Relaxed structures from a DFT study of these cases:
- an O vacancy with added N near the interface of amorphous HfO2 on amorphous InGaZn4O7
- an O vacancy near the interface of amorphous HfO2 on amorphous InGaZn4O7

They can include metastable forms and reference structures, such as a clean host or a free molecule. Learned potentials proposed many of the starting structures, and made any amorphous part.

A periodic cell (Ga11Hf40In11NO156Zn44, charge +3), relaxed in r2SCAN:
263
Lattice="11 0 0 0 11 0 0 0 26.5684" pbc="T T T"
O 4.408 8.611 0.113
O 2.941 6.497 0.646
O 10.928 7.159 0.6
In 1.519 2.592 0.772
O 6.764 8.996 0.94
O 9.706 9.543 0.914
Zn 0.141 10.849 1.032
Zn 7.309 7.135 1.14
O 6.153 5.572 1.314
Zn 2.851 8.396 1.418
O 1.863 10.006 1.371
O 5.188 0.006 1.523
Zn 5.878 1.832 1.456
O 1.328 4.515 1.468
In 7.969 10.548 1.612
O 10.851 1.639 1.965
Zn 4.393 6.006 1.963
Zn 3.321 0.095 2.074
Zn 10.123 7.966 2.216
O 7.774 1.485 2.297
O 2.627 1.896 2.407
Zn 5.517 9.178 2.527
O 5.369 3.286 2.594
Ga 9.286 2.398 2.736
O 8.875 4.16 2.662
Zn 6.905 4.39 2.698
O 8.383 7.276 2.813
O 4.23 7.814 2.843
Zn 1.437 5.175 3.239
Zn 0.967 1.844 3.632
O 3.415 5.435 3.616
O 7.026 9.983 3.604
In 3.703 3.224 3.736
O 0.066 6.48 3.677
O 10.217 9.163 3.948
O 3.969 10.574 3.94
In 9.011 5.714 4.132
Zn 5.751 0.249 4.385
O 1.687 3.499 4.448
O 9.915 1.883 4.483
Ga 3.616 7.083 4.54
O 2.147 8.331 4.506
Zn 8.153 8.672 4.455
O 7.062 4.882 4.637
Zn 10.069 10.952 4.688
Ga 0.37 7.931 4.779
O 1.234 0.301 4.988
O 5.007 2.057 5.022
Ga 2.688 10.027 5.063
Zn 6.333 3.362 5.463
O 8.215 7.198 5.705
O 4.991 7.367 5.729
Zn 0.972 4.663 5.916
O 9.978 4.939 5.885
Zn 9.489 3.045 6.075
Zn 6.482 6.139 6.095
O 8.828 10.428 6.104
O 2.281 6.057 6.297
O 5.945 10.836 6.415
Ga 1.144 1.361 6.525
O 0.043 7.913 6.584
Zn 5.319 8.975 6.74
Zn 4.65 1.327 6.762
O 7.705 2.414 6.771
O 3.217 9.466 6.781
O 0.381 2.956 6.927
O 5.319 4.49 6.891
Ga 7.62 0.501 6.962
O 2.812 1.139 7.292
In 9.403 6.537 7.341
Zn 10.098 9.524 7.287
Zn 3.674 5.304 7.408
Zn 1.923 7.623 7.531
O 0.14 0.206 7.602
O 7.572 5.526 8.054
Ga 2.561 10.455 8.268
In 6.554 3.648 8.429
O 6.297 8.33 8.392
O 5.154 2.033 8.543
Zn 0.566 3.858 8.701
O 10.66 5.569 8.744
O 9.341 8.385 8.731
O 7.623 0.26 8.793
O 3.474 6.882 8.812
O 2.532 4.123 8.905
O 1.488 9.053 8.865
Zn 3.271 2.363 9.151
Ga 0.084 0.926 9.291
Zn 4.563 8.365 9.426
O 4.093 10.263 9.454
Zn 5.668 0.517 9.608
O 1.912 0.86 9.657
In 6.667 6.465 9.684
O 10.518 2.57 9.767
In 7.661 9.33 9.816
O 5.297 4.865 10.101
In 10.89 8.875 10.219
O 10.083 10.846 10.345
O 7.308 3.062 10.444
In 3.24 5.518 10.386
Zn 8.218 1.303 10.464
Ga 10.266 5.862 10.484
O 8.41 6.092 10.914
O 5.926 8.054 10.92
O 4.007 1.934 11.149
O 0.496 7.087 11.101
O 6.754 10.942 11.131
In 2.995 10.962 11.184
Zn 5.53 3.302 11.387
O 8.926 8.87 11.496
Zn 8.416 4.207 11.6
Zn 10.744 2.534 11.726
O 10.433 4.477 11.712
O 1.482 9.732 11.929
O 2.292 4.603 12.074
O 3.691 6.894 12.089
Zn 1.979 7.89 12.231
O 9.068 1.491 12.333
Zn 2.656 2.728 12.278
Zn 9.593 10.559 12.262
Zn 8.404 7.364 12.555
N 4.415 9.914 12.557
Ga 5.142 7.919 12.683
O 1.062 1.686 12.857
Zn 6.788 10.895 13.012
Zn 0.544 5.402 13.102
O 5.17 4.033 13.2
Zn 3.583 5.271 13.424
O 6.638 7.048 13.405
O 8.245 4.073 13.536
O 4.561 10.668 13.532
Zn 1.112 10.713 13.745
O 6.611 1.67 13.829
Ga 8.388 2.274 13.939
Zn 6.582 5.11 13.908
O 9.639 6.599 13.88
O 1.441 7.038 13.862
O 10.271 9.894 13.941
O 3.123 2.549 14.226
O 7.309 9.604 14.267
Zn 10.81 8.05 14.418
O 0.002 4.131 14.597
O 4.565 8.053 14.653
Hf 4.997 2.414 14.822
Hf 1.228 2.55 14.942
O 2.307 9.635 14.89
O 9.437 1.513 15.235
O 3.114 5.52 15.245
Hf 9.356 5.162 15.321
Hf 6.665 7.838 15.487
Zn 4.183 10.015 15.534
Hf 8.863 10.324 15.458
O 1.004 0.745 15.557
O 7.358 5.861 15.556
Hf 2.632 7.516 15.582
O 4.787 0.862 16.104
O 5.157 3.88 16.094
O 8.203 3.705 16.205
O 0.737 7.936 16.228
O 8.533 8.34 16.157
O 7.579 0.512 16.518
O 1.919 3.238 16.712
O 5.81 9.296 16.786
O 10.298 9.951 16.762
Hf 1.365 10.246 16.917
Hf 3.374 4.667 17.093
O 9.84 5.991 17.058
O 5.722 6.76 17.051
O 3.131 9.069 17.096
Hf 8.755 2.082 17.313
Hf 6.693 4.821 17.407
O 3.091 6.61 17.562
Hf 10.192 7.949 17.566
Hf 5.933 0.238 17.725
O 1.975 0.714 18.088
O 10.276 3.523 18.078
Hf 4.64 8.044 18.116
O 10.234 1.033 18.312
O 7.277 2.991 18.375
Hf 0.935 2.325 18.513
O 4.877 4.489 18.497
O 0.573 9.22 18.684
O 7.772 5.896 18.767
O 7.6 0.47 18.972
O 8.839 8.7 18.957
O 4.937 9.961 18.991
O 2.31 4.034 19.098
O 5.139 1.595 19.193
Hf 9.611 5.119 19.215
O 0.215 6.618 19.221
Hf 9.387 10.654 19.629
O 5.636 7.466 19.824
Hf 4.215 3.353 20.088
Hf 7.692 7.713 20.316
Hf 7.25 2.092 20.392
O 8.69 3.668 20.433
Hf 1.669 5.598 20.357
O 0.647 2.059 20.493
Hf 1.197 8.875 20.502
Hf 4.418 0.068 20.565
O 2.725 7.455 20.607
O 2.476 10.389 20.651
O 9.019 1.172 20.895
O 10.909 4.67 20.862
O 8.966 6.421 21.006
O 3.357 1.777 21.114
O 5.906 3.523 21.102
O 10.904 10.389 21.055
O 3.432 4.844 21.333
O 8.357 9.566 21.285
O 6.199 0.586 21.435
Hf 10.051 2.784 21.634
Hf 4.704 7.426 21.694
Hf 1.618 0.845 21.887
O 4.758 9.494 21.857
O 0.018 7.922 22.038
O 6.734 8.013 22.168
O 1.37 5.838 22.453
O 5.731 5.924 22.614
Hf 10.097 5.97 22.632
O 7.803 2.571 22.672
Hf 6.639 10.061 22.697
O 1.554 3.042 22.823
Hf 9.965 9.882 22.893
O 10.832 1.118 22.995
Hf 6.502 4.113 23.023
O 1.507 9.688 23.018
O 10.232 3.975 23.299
Hf 2.799 4.444 23.278
O 3.592 7.436 23.384
O 8.22 5.495 23.516
Hf 1.555 7.659 23.515
O 4.598 3.46 23.621
O 8.321 10.882 23.575
O 2.539 0.877 23.733
O 8.931 8.202 23.74
Hf 7.102 7.129 24.126
O 5.739 0.626 24.228
Hf 0.422 2.477 24.537
O 6.118 8.947 24.497
O 10.948 6.736 24.559
Hf 7.734 1.496 24.66
O 2.428 5.734 24.836
O 10.749 9.751 24.826
Hf 4.111 1.836 24.858
O 7.15 3.566 25.011
Zn 9.084 4.146 25.016
Hf 1.857 10.428 25.019
O 9.505 2.1 25.187
O 5.602 6.109 25.229
O 2.118 8.42 25.322
O 2.377 3.022 25.358
Hf 3.918 7.159 25.468
Hf 9.842 8.154 25.705
O 3.673 0.039 25.824
O 10.963 4.129 25.801
O 8.161 7.088 25.934
O 0.871 0.96 26.026
Hf 5.575 10.183 26.093
O 7.292 0.389 26.312
Zn 5.883 4.405 26.302
O 5.04 2.631 26.417
Hf 1.073 5.709 26.425

A periodic cell (Ga11Hf40In11NO156Zn44, charge +2, net moment 1 μB), relaxed in r2SCAN:
263
Lattice="11 0 0 0 11 0 0 0 26.5684" pbc="T T T"
O 4.402 8.585 0.081
O 2.935 6.434 0.635
O 10.921 7.118 0.58
In 1.488 2.545 0.832
O 6.745 8.994 0.943
O 9.703 9.515 0.903
Zn 7.305 7.138 1.131
Zn 0.13 10.811 1.082
O 6.162 5.562 1.325
O 1.877 9.979 1.34
Zn 5.878 1.806 1.434
Zn 2.866 8.363 1.394
O 1.224 4.488 1.458
O 5.159 10.989 1.516
In 7.964 10.537 1.593
O 10.851 1.595 2.019
Zn 4.404 6.011 1.967
Zn 3.312 0.07 2.11
Zn 10.148 7.936 2.198
O 7.784 1.466 2.311
O 2.622 1.87 2.457
Zn 5.509 9.181 2.532
O 5.398 3.245 2.613
O 8.889 4.144 2.674
Zn 6.919 4.375 2.697
Ga 9.288 2.379 2.766
O 8.4 7.273 2.798
O 4.22 7.811 2.851
Zn 1.457 5.184 3.199
O 3.434 5.433 3.616
O 0.104 6.521 3.65
O 7.035 9.981 3.603
Zn 0.973 1.854 3.692
In 3.723 3.216 3.747
O 10.25 9.192 3.923
O 3.991 10.579 3.971
In 9.037 5.719 4.114
Zn 5.775 0.249 4.408
O 1.709 3.527 4.439
Zn 8.18 8.678 4.428
O 9.94 1.892 4.511
O 7.08 4.89 4.63
Ga 3.626 7.071 4.583
O 2.191 8.365 4.574
Zn 10.109 10.96 4.71
Ga 0.404 7.968 4.757
O 1.28 0.323 5.062
O 5.014 2.057 5.057
Ga 2.74 10.052 5.141
Zn 6.34 3.376 5.465
O 8.26 7.217 5.68
O 5.035 7.403 5.735
O 10.042 4.969 5.848
Zn 1.037 4.698 5.906
Zn 9.539 3.082 6.086
Zn 6.516 6.152 6.072
O 8.903 10.441 6.143
O 2.363 6.091 6.284
O 6.002 10.842 6.431
Ga 1.19 1.391 6.594
O 0.099 7.937 6.566
O 7.747 2.447 6.747
Zn 4.683 1.318 6.803
Zn 5.338 8.987 6.805
Ga 7.68 0.535 6.95
O 0.431 3.004 6.923
O 5.337 4.511 6.904
O 3.286 9.551 6.87
In 9.479 6.565 7.3
Zn 10.222 9.567 7.329
O 2.846 1.207 7.401
Zn 3.694 5.306 7.48
Zn 1.963 7.655 7.54
O 0.197 0.261 7.681
O 7.633 5.527 7.939
In 6.599 3.657 8.41
Ga 2.591 10.525 8.403
O 6.259 8.379 8.527
O 5.229 2.039 8.552
Zn 0.616 3.877 8.709
O 10.681 5.569 8.721
O 9.434 8.386 8.718
O 7.693 0.335 8.778
O 2.58 4.162 8.917
O 3.451 6.916 8.858
O 1.502 9.084 8.852
Zn 3.316 2.381 9.195
Ga 0.156 0.941 9.396
In 6.759 6.5 9.541
Zn 4.467 8.429 9.491
Zn 5.754 0.514 9.621
O 4.12 10.363 9.566
O 1.964 0.835 9.821
O 10.592 2.604 9.789
In 7.904 9.436 9.781
O 5.327 5.024 10.1
In 0.009 8.908 10.312
O 10.07 10.838 10.333
O 7.313 3.16 10.441
Zn 8.191 1.403 10.51
In 3.212 5.544 10.452
Ga 10.288 5.891 10.462
O 8.438 6.113 10.855
O 0.629 7.034 11.021
O 4.036 2.131 11.088
O 6.662 8.043 11.115
O 6.885 10.937 11.134
N 5.39 8.481 11.291
In 3.201 0.041 11.427
Zn 5.537 3.437 11.382
O 9.117 8.812 11.512
Zn 8.391 4.298 11.665
O 10.4 4.523 11.723
Zn 10.749 2.597 11.752
O 1.603 9.733 11.928
O 2.219 4.587 12.107
Zn 1.99 7.884 12.249
Zn 9.437 10.605 12.243
O 9.094 1.57 12.317
Zn 2.63 2.713 12.256
O 3.618 6.758 12.256
Zn 8.268 7.386 12.553
O 1.047 1.697 12.873
Ga 4.971 7.772 12.997
Zn 6.309 10.828 12.996
Zn 0.498 5.418 13.104
O 4.345 0.055 13.167
O 5.15 4.02 13.224
O 8.208 4.093 13.587
Zn 3.482 5.085 13.58
O 6.514 6.938 13.556
Zn 1.006 10.747 13.703
O 6.609 1.656 13.836
O 1.31 7.086 13.849
Ga 8.345 2.272 13.924
O 9.502 6.601 13.917
O 10.182 9.929 13.896
Zn 6.523 5.021 14.104
O 3.061 2.737 14.228
O 7.151 9.571 14.257
Zn 10.656 8.077 14.394
O 10.955 4.172 14.612
O 4.451 8.269 14.694
Hf 4.946 2.306 14.763
Hf 1.181 2.591 14.943
O 2.134 9.636 14.927
Zn 4.002 10.26 14.936
O 9.363 1.476 15.225
Hf 9.313 5.167 15.384
O 3.101 5.667 15.385
Hf 8.733 10.336 15.382
O 0.976 0.781 15.544
Hf 2.47 7.613 15.534
Hf 6.58 7.825 15.592
O 7.337 5.877 15.716
O 4.726 0.734 16.053
O 5.174 3.773 16.055
O 8.166 3.681 16.221
O 0.606 7.851 16.225
O 8.453 8.345 16.156
O 7.494 0.483 16.517
O 10.239 9.948 16.622
O 1.916 3.273 16.681
Hf 1.287 10.274 16.913
O 5.388 6.623 16.988
O 5.827 9.155 16.957
O 9.817 5.999 17.146
Hf 3.424 4.62 17.158
O 2.906 8.818 17.2
Hf 8.723 2.035 17.317
Hf 6.682 4.757 17.47
Hf 10.075 8.018 17.546
Hf 5.863 0.123 17.704
O 1.98 0.727 18.025
O 10.256 3.48 17.965
O 2.939 6.279 18.202
Hf 4.497 7.97 18.192
O 10.227 1.004 18.276
Hf 0.946 2.335 18.486
O 7.331 3.002 18.451
O 4.948 4.342 18.515
O 0.334 9.397 18.673
O 7.737 5.91 18.806
O 8.722 8.729 18.947
O 7.601 0.478 18.973
O 2.455 3.808 19.041
O 4.811 9.891 18.992
O 5.063 1.508 19.157
Hf 9.668 5.098 19.188
O 0.254 6.856 19.301
Hf 9.41 10.662 19.622
O 5.637 7.419 19.823
Hf 1.861 5.658 20.021
Hf 4.228 3.216 20.082
Hf 7.686 7.635 20.283
O 0.783 1.89 20.446
O 0.219 4.45 20.377
Hf 1.101 8.775 20.395
Hf 7.323 2.086 20.454
O 8.79 3.702 20.462
O 2.777 7.546 20.6
O 2.441 10.301 20.59
Hf 4.389 10.996 20.571
O 9.118 1.224 20.885
O 9.077 6.411 20.968
O 5.915 3.502 21.091
O 10.929 10.353 21.071
O 3.406 1.678 21.248
O 3.449 4.888 21.21
O 8.388 9.564 21.315
O 6.225 0.519 21.372
Hf 10.293 2.847 21.519
Hf 4.692 7.419 21.674
Hf 1.638 0.699 21.903
O 4.743 9.471 21.897
O 0.006 8.047 22.094
O 6.745 7.987 22.142
O 1.293 5.921 22.297
O 5.697 5.916 22.613
O 7.636 2.485 22.689
Hf 10.006 6.151 22.741
Hf 6.645 10.037 22.664
O 1.488 3.113 22.804
O 10.835 1.111 22.942
Hf 9.932 9.892 22.85
Hf 6.42 4.085 23.036
O 10.198 4.12 23.094
Hf 2.721 4.556 23.099
O 1.676 9.73 23.078
O 3.589 7.379 23.379
O 8.142 5.471 23.536
Hf 1.575 7.693 23.477
O 4.491 3.493 23.607
O 8.289 10.811 23.627
O 8.968 8.044 23.678
O 2.345 0.999 23.86
Hf 7.051 7.109 24.122
O 5.696 0.633 24.232
Hf 0.479 2.386 24.53
O 6.129 8.945 24.484
Hf 7.692 1.492 24.622
O 10.991 6.742 24.58
O 2.405 5.691 24.781
O 10.744 9.695 24.771
Hf 4.048 1.885 24.869
Zn 9.092 4.093 24.861
O 7.119 3.538 25.01
O 9.507 2.095 25.056
Hf 1.847 10.401 25.088
O 5.59 6.086 25.24
O 2.108 8.374 25.332
O 2.342 2.981 25.514
Hf 3.887 7.109 25.465
O 10.943 4.113 25.68
Hf 9.849 8.127 25.698
O 3.665 0.033 25.801
O 8.139 7.12 25.924
O 0.8 0.904 26.074
Hf 5.557 10.185 26.066
O 7.254 0.41 26.323
Zn 5.888 4.392 26.31
O 5.013 2.636 26.427
Hf 1.051 5.649 26.37

A periodic cell (Ga11Hf40In11NO156Zn44, charge +1), relaxed in r2SCAN:
263
Lattice="11 0 0 0 11 0 0 0 26.5684" pbc="T T T"
O 4.403 8.558 0.087
O 2.92 6.417 0.647
O 10.913 7.104 0.585
In 1.476 2.546 0.805
O 6.741 8.975 0.95
O 9.697 9.506 0.903
Zn 7.314 7.121 1.139
Zn 0.115 10.81 1.085
O 6.159 5.554 1.319
O 1.875 9.974 1.281
Zn 5.875 1.782 1.427
O 1.207 4.478 1.449
Zn 2.857 8.353 1.402
O 5.15 10.967 1.518
In 7.959 10.519 1.606
O 10.842 1.592 2.016
Zn 4.413 6.02 1.975
Zn 3.298 0.061 2.101
Zn 10.139 7.934 2.204
O 7.785 1.458 2.306
O 2.611 1.867 2.431
Zn 5.502 9.156 2.543
O 5.392 3.242 2.574
O 8.882 4.145 2.683
Zn 6.911 4.37 2.702
Ga 9.282 2.381 2.771
O 8.394 7.281 2.8
O 4.187 7.813 2.853
Zn 1.445 5.193 3.182
O 3.426 5.426 3.588
O 0.101 6.535 3.65
O 7.01 9.982 3.598
Zn 0.969 1.864 3.687
In 3.715 3.225 3.713
O 10.246 9.209 3.912
O 3.955 10.617 3.978
In 9.021 5.738 4.123
Zn 5.751 0.264 4.389
O 1.7 3.539 4.412
O 9.939 1.908 4.514
Zn 8.186 8.742 4.488
O 7.064 4.917 4.621
Ga 3.566 7.051 4.608
O 2.172 8.405 4.555
Zn 10.121 10.977 4.716
Ga 0.394 7.987 4.76
O 5.006 2.097 5.028
O 1.257 0.34 5.076
Ga 2.722 10.073 5.161
Zn 6.341 3.402 5.478
O 8.259 7.234 5.678
O 5.016 7.422 5.694
Zn 1.037 4.726 5.877
O 10.034 4.996 5.857
Zn 9.543 3.104 6.095
Zn 6.505 6.195 6.072
O 8.846 10.413 6.075
O 2.37 6.141 6.18
O 5.963 10.878 6.402
Ga 1.161 1.399 6.618
O 0.096 7.981 6.571
O 7.743 2.462 6.725
Zn 4.65 1.355 6.761
Zn 5.295 8.995 6.795
Ga 7.659 0.542 6.912
O 0.458 3.049 6.91
O 5.334 4.554 6.881
O 3.254 9.557 6.895
In 9.464 6.611 7.317
Zn 10.172 9.605 7.336
O 2.829 1.192 7.395
Zn 3.709 5.414 7.427
Zn 1.964 7.746 7.53
O 0.029 0.364 7.653
O 7.625 5.579 7.963
In 6.572 3.728 8.422
O 6.242 8.41 8.416
O 5.185 2.104 8.502
Ga 2.627 10.532 8.476
O 7.679 0.336 8.732
Zn 0.611 3.929 8.697
O 10.729 5.651 8.706
O 3.463 6.998 8.719
O 9.365 8.44 8.707
O 1.406 9.187 8.843
O 2.564 4.268 8.904
Zn 3.277 2.48 9.134
Ga 0.111 0.977 9.391
Zn 5.717 0.575 9.519
In 6.79 6.572 9.589
Zn 4.554 8.411 9.637
O 4.116 10.348 9.694
O 1.939 0.908 9.773
O 10.572 2.661 9.763
In 7.746 9.444 9.794
O 5.346 5.061 10.05
In 10.907 9.002 10.31
O 7.32 3.191 10.428
In 3.276 5.698 10.383
O 10.019 10.935 10.397
Zn 8.222 1.414 10.468
Ga 10.364 5.964 10.454
O 8.5 6.111 10.838
O 6.298 8.181 10.9
O 3.949 2.332 11.04
O 6.774 0.09 11.052
O 0.609 7.186 11.054
Zn 5.535 3.519 11.363
O 9.038 8.819 11.441
In 3.158 0.299 11.469
O 3.851 7.488 11.54
Zn 8.5 4.276 11.607
Zn 10.759 2.608 11.725
O 10.543 4.583 11.694
O 1.686 9.919 11.992
O 2.443 4.953 12.186
Zn 2.115 8.045 12.185
O 9.095 1.672 12.301
Zn 2.616 3.021 12.252
Zn 9.19 10.576 12.342
Zn 8.436 7.345 12.514
Ga 5.419 7.941 12.494
O 1.133 1.872 12.844
Zn 6.232 0.206 12.897
Zn 0.537 5.53 13.115
O 4.309 0.594 13.237
O 5.162 4.12 13.212
O 6.718 6.925 13.375
O 8.342 4.172 13.556
O 7.657 10.198 13.658
Zn 1.112 10.743 13.724
Zn 3.546 5.067 13.84
O 1.456 7.179 13.767
O 10.331 9.952 13.839
O 6.639 1.915 13.9
Ga 8.414 2.352 13.922
O 9.647 6.611 13.905
Zn 6.627 5.05 13.966
N 5.085 8.825 14.141
O 3.019 3.001 14.261
Zn 10.75 8.141 14.282
O 0.001 4.247 14.644
Hf 4.894 2.337 14.745
O 4.385 7.602 14.705
Zn 4.092 10.365 14.828
Hf 1.16 2.618 14.945
O 2.309 9.601 15.008
O 9.464 1.567 15.224
Hf 8.789 10.457 15.274
Hf 9.332 5.196 15.381
O 1.115 0.75 15.474
O 2.949 5.62 15.563
Hf 2.404 7.577 15.585
Hf 6.404 7.728 15.559
O 7.314 5.862 15.654
O 8.325 8.492 15.969
O 4.746 0.8 16.081
O 5.107 3.797 16.09
O 8.177 3.702 16.22
O 0.517 7.836 16.163
O 7.511 0.493 16.476
O 10.284 10.007 16.531
O 1.875 3.208 16.735
O 5.74 9.128 16.892
Hf 1.315 10.254 16.908
O 5.425 6.568 17.067
O 9.755 6.079 17.154
Hf 8.723 2.048 17.308
Hf 3.398 4.544 17.254
O 2.809 8.718 17.329
Hf 9.898 8.13 17.371
Hf 6.661 4.727 17.454
Hf 5.875 0.098 17.681
O 1.944 0.696 18.044
O 10.251 3.506 17.953
Hf 4.479 7.93 18.218
O 10.202 1.011 18.284
O 2.998 6.208 18.347
O 7.312 2.957 18.435
Hf 0.916 2.316 18.509
O 4.966 4.276 18.568
O 0.201 9.356 18.643
O 7.722 5.855 18.828
O 8.625 8.694 18.886
O 7.593 0.43 18.956
O 4.843 9.847 18.983
O 2.461 3.735 19.096
O 5.063 1.456 19.167
Hf 9.681 5.109 19.198
O 0.328 6.804 19.426
Hf 9.402 10.614 19.613
O 5.622 7.383 19.846
Hf 4.236 3.157 20.121
Hf 1.879 5.6 20.103
Hf 7.671 7.588 20.278
Hf 1.06 8.685 20.343
Hf 7.324 2.042 20.435
O 8.793 3.66 20.44
O 0.215 4.378 20.381
O 0.77 1.823 20.462
O 2.434 10.228 20.565
Hf 4.385 10.934 20.565
O 2.757 7.501 20.712
O 9.111 1.171 20.879
O 9.08 6.38 20.975
O 5.932 3.445 21.112
O 10.931 10.286 21.056
O 3.407 1.604 21.269
O 3.47 4.816 21.279
O 8.402 9.512 21.293
O 6.229 0.475 21.367
Hf 10.28 2.8 21.517
Hf 4.692 7.375 21.699
Hf 1.634 0.621 21.894
O 4.746 9.431 21.906
O 0.02 7.998 22.096
O 6.752 7.953 22.147
O 1.296 5.848 22.335
O 5.725 5.877 22.625
O 7.668 2.449 22.694
Hf 6.651 10.002 22.661
O 1.476 3.053 22.791
Hf 10.021 6.11 22.751
Hf 9.947 9.849 22.846
O 10.83 1.043 22.942
Hf 6.439 4.042 23.044
O 10.198 4.072 23.097
O 1.669 9.692 23.096
Hf 2.718 4.474 23.152
O 3.623 7.362 23.417
Hf 1.605 7.653 23.459
O 4.513 3.441 23.61
O 8.161 5.435 23.557
O 8.297 10.771 23.616
O 8.978 8.01 23.677
O 2.335 0.95 23.865
Hf 7.057 7.074 24.124
O 5.709 0.594 24.223
Hf 0.48 2.335 24.513
O 6.146 8.914 24.491
Hf 7.705 1.45 24.618
O 0 6.717 24.581
O 2.416 5.662 24.794
O 10.736 9.683 24.784
Hf 4.054 1.831 24.857
Zn 9.103 4.053 24.871
O 7.126 3.496 25.02
O 9.514 2.055 25.064
Hf 1.843 10.358 25.11
O 5.595 6.051 25.246
O 2.099 8.329 25.331
O 2.352 2.964 25.466
Hf 3.893 7.074 25.485
O 10.96 4.078 25.678
Hf 9.851 8.107 25.698
O 3.676 10.99 25.791
O 8.14 7.102 25.928
O 0.809 0.891 26.079
Hf 5.566 10.149 26.07
O 7.257 0.382 26.326
Zn 5.885 4.356 26.317
O 5.005 2.599 26.415
Hf 1.045 5.643 26.365
